Relaxed structures from a DFT study of a free-standing (001) film of 6 cation layers cut from monoclinic (P21/c) ZrO2; with 1 NH3 taken up on each face per 27 Å² cell

They can include metastable forms, forms that only their symmetry keeps from distorting, and reference structures, such as a clean host or a free molecule. Many lattices were held, and may come from another functional. Learned potentials proposed many of the starting structures, and made any amorphous part.

A film (6 H, 2 N, 24 O and 12 Zr atoms), relaxed in r2SCAN+rVV10:
44
Lattice="5.1297 0 0 0 5.2336 0 0 0 31.7" pbc="T T F"
H 4.404 4.175 7.014
H 3.22 3.172 7.51
N 3.883 3.87 7.829
O 4.54 1.249 8.25
H 0.601 5.227 8.413
O 1.217 4.515 8.72
Zr 3.105 0.231 9.174
Zr 0.065 2.783 9.41
O 1.891 1.859 9.632
O 3.682 3.989 10.511
O 4.156 1.304 10.79
O 0.857 3.485 11.396
Zr 2.57 2.433 11.701
Zr 4.833 5.012 12.136
O 1.444 0.855 12.366
O 3.247 3.883 13.116
O 3.737 1.352 13.364
O 0.438 4.377 14.053
Zr 2.18 0.225 14.328
Zr 4.395 2.832 14.749
O 1.008 1.763 15.012
O 2.825 3.966 15.73
O 3.315 1.263 15.97
O 0.003 3.466 16.688
Zr 1.747 2.397 16.952
Zr 3.96 5.005 17.372
O 0.573 0.852 17.647
O 2.404 3.878 18.337
O 2.893 1.347 18.584
O 4.696 4.376 19.335
Zr 1.307 0.22 19.565
Zr 3.57 2.798 19.999
O 0.154 1.747 20.304
O 1.984 3.928 20.91
O 2.459 1.243 21.189
O 4.25 3.373 22.068
Zr 0.946 2.45 22.29
Zr 3.037 5.002 22.525
O 4.924 0.718 22.98
H 0.411 0.005 23.288
O 1.601 3.983 23.45
N 2.258 1.362 23.871
H 2.921 2.06 24.191
H 1.737 1.056 24.686

A film (6 H, 2 N, 24 O and 12 Zr atoms), relaxed in r2SCAN+rVV10:
44
Lattice="5.1297 0 0 0 5.2336 0 0 0 31.6" pbc="T T F"
H 4.377 4.16 6.975
H 3.194 3.155 7.469
N 3.856 3.853 7.789
O 4.512 1.232 8.209
H 0.573 5.21 8.375
O 1.189 4.498 8.684
Zr 3.077 0.212 9.135
Zr 0.038 2.764 9.371
O 1.864 1.841 9.592
O 3.655 3.969 10.472
O 4.131 1.284 10.749
O 0.828 3.46 11.361
Zr 2.544 2.412 11.662
Zr 4.807 4.992 12.096
O 1.422 0.829 12.322
O 3.221 3.861 13.078
O 3.712 1.331 13.321
O 0.408 4.364 14.019
Zr 2.156 0.202 14.288
Zr 4.37 2.809 14.709
O 0.989 1.751 14.964
O 2.801 3.947 15.692
O 3.294 1.243 15.923
O 5.102 3.434 16.657
Zr 1.722 2.376 16.908
Zr 3.941 4.993 17.327
O 0.564 0.814 17.586
O 2.38 3.861 18.298
O 2.873 1.334 18.534
O 4.666 4.38 19.299
Zr 1.295 0.186 19.52
Zr 3.532 2.801 19.95
O 0.149 1.752 20.228
O 1.982 3.936 20.886
O 2.455 1.234 21.126
O 4.229 3.365 22.017
Zr 0.862 2.315 22.221
Zr 3.139 5.058 22.456
O 4.903 0.725 22.84
H 0.828 4.669 23.422
O 1.527 3.968 23.474
N 2.261 1.347 23.819
H 2.929 2.041 24.139
H 1.709 1.074 24.625

A film (6 H, 2 N, 24 O and 12 Zr atoms), relaxed in r2SCAN+rVV10:
44
Lattice="5.1297 0 0 0 5.2336 0 0 0 32.3" pbc="T T F"
H 4.412 4.169 6.981
H 3.229 3.166 7.478
N 3.893 3.864 7.797
O 4.55 1.243 8.217
H 0.611 5.22 8.375
O 1.229 4.508 8.682
Zr 3.114 0.225 9.143
Zr 0.076 2.778 9.375
O 1.901 1.852 9.599
O 3.694 3.984 10.478
O 4.166 1.301 10.76
O 0.873 3.487 11.355
Zr 2.581 2.43 11.669
Zr 4.846 5.007 12.101
O 1.453 0.859 12.338
O 3.261 3.88 13.083
O 3.748 1.345 13.341
O 0.46 4.365 14.006
Zr 2.19 0.227 14.302
Zr 4.407 2.837 14.716
O 1.014 1.751 14.995
O 2.845 3.976 15.701
O 3.326 1.282 15.963
O 0.038 3.498 16.627
Zr 1.754 2.399 16.934
Zr 3.987 5.009 17.341
O 0.583 0.881 17.639
O 2.43 3.879 18.314
O 2.898 1.338 18.618
O 4.762 4.33 19.234
Zr 1.322 0.227 19.577
Zr 3.565 2.851 19.967
O 0.146 1.722 20.29
O 2.058 3.999 20.903
O 2.477 1.293 21.34
O 4.436 3.619 21.846
Zr 0.863 2.411 22.243
Zr 3.191 4.992 22.577
O 4.919 0.932 23.065
O 2.033 3.546 23.481
N 2.435 0.885 24.533
H 2.512 1.909 24.485
H 1.457 0.629 24.666
H 2.978 0.546 25.319
